Relaxed surfaces of Pd3Ag6Au2 (P-1)

Miller indices refer to the conventional cell with roughly a = 5.0 Å, b = 6.4 Å, c = 6.5 Å, alpha = 107.3°, beta = 104.6°, gamma = 96.9°. A slab's termination, or an adsorbate's site, needn't be the most stable one. Unless it was free, the lattice is the bulk crystal's, which may come from another functional.

A (-211) slab (30 Ag, 10 Au and 15 Pd atoms), relaxed in r2SCAN:
55
Lattice="7.5431 0 0 -0.4643 10.3414 0 0 0 23.772" pbc="T T F"
Ag 2.67 0.953 7.166
Au 5.417 1.853 7.219
Ag 3.24 3.738 7.201
Ag 5.961 4.716 7.184
Ag 1.1 5.652 7.167
Ag 3.84 6.61 7.228
Au 1.618 8.485 7.188
Ag 4.403 9.397 7.183
Pd 0.007 0.009 7.289
Pd 0.519 2.819 7.309
Pd 6.518 7.549 7.31
Pd 3.776 2.192 9.527
Ag 1.664 4.054 9.546
Pd 4.345 5.014 9.529
Ag 2.76 9.717 9.526
Ag 5.93 0.297 9.558
Ag 1.113 1.258 9.569
Au 6.455 3.158 9.558
Ag 7.022 5.965 9.552
Au 2.214 6.865 9.55
Pd 4.888 7.829 9.563
Ag 0.044 8.765 9.577
Ag 4.292 0.635 11.862
Au 7.039 1.526 11.906
Pd 2.167 2.485 11.888
Ag 4.851 3.421 11.871
Ag 0.027 4.378 11.897
Ag 2.733 5.3 11.874
Ag 5.452 6.257 11.901
Pd 0.593 7.193 11.884
Au 3.264 8.153 11.866
Ag 6.012 9.043 11.91
Pd 1.148 10.01 11.886
Ag 2.716 0.913 14.195
Pd 5.415 1.849 14.209
Au 0.546 2.813 14.222
Ag 3.281 3.713 14.22
Pd 5.958 4.664 14.243
Ag 1.096 5.624 14.226
Au 3.849 6.521 14.214
Pd 6.528 7.486 14.245
Ag 1.647 8.421 14.203
Ag 4.373 9.381 14.214
Ag 7.079 10.302 14.246
Pd 3.786 2.129 16.462
Ag 6.464 3.068 16.544
Pd 2.241 6.859 16.463
Pd 2.753 9.669 16.482
Ag 5.9 0.281 16.589
Au 1.142 1.193 16.584
Ag 1.66 4.027 16.605
Ag 4.342 4.962 16.588
Ag 7.064 5.94 16.571
Au 4.886 7.825 16.553
Ag 0.09 8.725 16.605

A (1-12) slab (30 Ag, 10 Au and 15 Pd atoms), relaxed in r2SCAN:
55
Lattice="7.5553 0 0 -0.6151 10.307 0 0 0 23.8113" pbc="T T F"
Ag 4.269 0.654 7.192
Ag 6.99 1.584 7.179
Au 2.129 2.524 7.215
Au -0.086 4.402 7.192
Ag 2.626 5.308 7.223
Ag 5.318 6.242 7.201
Ag 3.111 8.129 7.223
Ag 5.882 9.074 7.214
Pd 4.813 3.444 7.301
Pd 0.448 7.189 7.303
Pd 0.964 10.018 7.322
Pd 3.681 6.579 9.54
Au 4.229 9.396 9.547
Pd 7.5 0.015 9.574
Au 2.619 0.961 9.581
Ag 5.352 1.886 9.584
Ag 0.466 2.827 9.566
Pd 3.171 3.759 9.562
Ag 5.84 4.696 9.574
Ag 1.03 5.646 9.571
Ag 6.374 7.514 9.563
Ag 1.508 8.45 9.574
Pd 5.871 0.328 11.897
Ag 0.975 1.259 11.907
Ag 3.738 2.222 11.905
Pd 6.397 3.153 11.914
Ag 1.532 4.081 11.891
Ag 4.216 5.025 11.872
Au 6.947 5.957 11.92
Pd 2.049 6.894 11.906
Au 4.706 7.832 11.892
Ag -0.118 8.764 11.939
Ag 2.566 9.708 11.92
Ag 4.247 0.655 14.246
Ag 6.916 1.595 14.227
Au 2.094 2.52 14.23
Pd 4.769 3.466 14.238
Ag 2.59 5.338 14.237
Ag 5.279 6.275 14.249
Ag 3.068 8.142 14.24
Ag 5.813 9.092 14.237
Pd 0.926 10.029 14.25
Au -0.131 4.393 14.264
Pd 0.417 7.209 14.271
Pd 7.455 0.038 16.51
Pd 3.133 3.771 16.489
Pd 3.65 6.599 16.508
Au 2.584 0.958 16.596
Ag 5.278 1.898 16.632
Ag 0.444 2.827 16.619
Ag 5.771 4.715 16.598
Ag 0.986 5.66 16.588
Ag 6.335 7.546 16.61
Ag 1.471 8.48 16.588
Au 4.184 9.386 16.619

A (12-2) slab (30 Ag, 10 Au and 15 Pd atoms), relaxed in r2SCAN:
55
Lattice="7.5608 0 0 0.5374 10.3092 0 0 0 23.8198" pbc="T T F"
Au 1.603 0.288 7.202
Ag 6.441 1.225 7.218
Ag 3.773 2.187 7.221
Ag 1.051 3.106 7.202
Ag 3.23 5.002 7.209
Ag 0.505 5.962 7.18
Ag 5.375 6.923 7.207
Au 2.673 7.832 7.237
Pd 5.919 4.079 7.313
Pd 7.552 8.755 7.296
Pd 4.818 9.675 7.309
Pd 5.361 2.491 9.548
Pd 2.657 3.422 9.543
Au 7.529 4.36 9.543
Ag 3.212 0.645 9.583
Au 0.509 1.56 9.6
Ag 4.805 5.294 9.571
Ag 2.136 6.246 9.58
Ag 6.973 7.18 9.556
Pd 4.279 8.115 9.577
Ag 1.58 9.045 9.603
Ag 6.425 9.992 9.566
Ag 4.796 0.914 11.91
Pd 2.092 1.843 11.91
Ag 6.949 2.772 11.909
Ag 4.231 3.713 11.863
Ag 1.563 4.674 11.895
Au 6.422 5.603 11.929
Pd 3.714 6.539 11.899
Pd 1.008 7.457 11.92
Au 5.86 8.393 11.891
Ag 3.158 9.322 11.925
Ag 8.051 10.283 11.957
Au 3.675 2.126 14.22
Ag 0.972 3.042 14.237
Ag 3.142 4.951 14.216
Pd 0.442 5.881 14.242
Ag 2.585 7.75 14.239
Ag 7.477 8.702 14.249
Pd 1.527 0.265 14.277
Pd 6.384 1.196 14.272
Ag 5.857 4.003 14.254
Ag 5.309 6.816 14.264
Au 4.753 9.636 14.277
Pd 7.464 4.321 16.511
Pd 4.73 5.241 16.524
Pd 6.363 9.917 16.507
Ag 3.133 0.58 16.618
Ag 0.411 1.5 16.598
Ag 5.303 2.461 16.602
Au 2.581 3.398 16.618
Au 2.048 6.164 16.583
Ag 6.907 7.073 16.613
Ag 4.216 8.034 16.64
Ag 1.491 8.994 16.611

A (021) slab (30 Ag, 10 Au and 15 Pd atoms), relaxed in r2SCAN:
55
Lattice="4.9588 0 0 -2.4422 15.8139 0 0 0 23.7545" pbc="T T F"
Au 0.812 1.421 7.22
Au 3.301 2.875 7.246
Ag 0.828 4.324 7.182
Ag 3.316 5.765 7.225
Ag 3.324 8.604 7.21
Ag -1.636 11.483 7.189
Ag -1.626 14.345 7.179
Ag 0.852 15.807 7.16
Pd 0.816 7.21 7.321
Pd 0.859 10.053 7.31
Pd 0.836 12.914 7.323
Pd 4.116 1.414 9.534
Pd 4.138 4.294 9.526
Ag 1.644 5.736 9.534
Ag 1.671 14.374 9.542
Ag 1.661 2.852 9.566
Pd -0.84 7.157 9.56
Ag 1.661 8.588 9.564
Ag -0.816 10.029 9.552
Au 1.663 11.463 9.565
Au -0.806 12.932 9.58
Ag -0.786 15.806 9.562
Ag -0.03 2.82 11.829
Au -0.027 5.699 11.846
Pd 2.464 1.391 11.867
Ag 2.473 4.27 11.864
Au 2.49 7.17 11.908
Ag -0.01 8.599 11.89
Ag 2.493 10.049 11.925
Pd -0.001 11.478 11.887
Ag 2.497 12.895 11.903
Pd 0.01 14.341 11.877
Ag 2.482 15.787 11.851
Au 0.8 1.406 14.189
Ag 3.279 2.84 14.202
Ag 0.802 4.28 14.191
Pd 3.302 5.712 14.195
Ag 0.819 7.133 14.22
Pd 3.284 8.574 14.228
Ag 0.802 10.017 14.189
Pd -1.653 11.454 14.221
Ag 0.807 12.877 14.192
Ag -1.65 14.309 14.212
Au 0.826 15.751 14.175
Pd 1.604 2.816 16.444
Pd 1.647 5.659 16.433
Pd -0.816 15.768 16.431
Ag 4.098 4.265 16.545
Ag -0.854 7.103 16.529
Au -0.838 9.994 16.508
Au 1.651 11.448 16.534
Ag 4.099 1.386 16.565
Ag 1.635 8.545 16.572
Ag -0.832 12.875 16.594
Ag 1.646 14.337 16.576
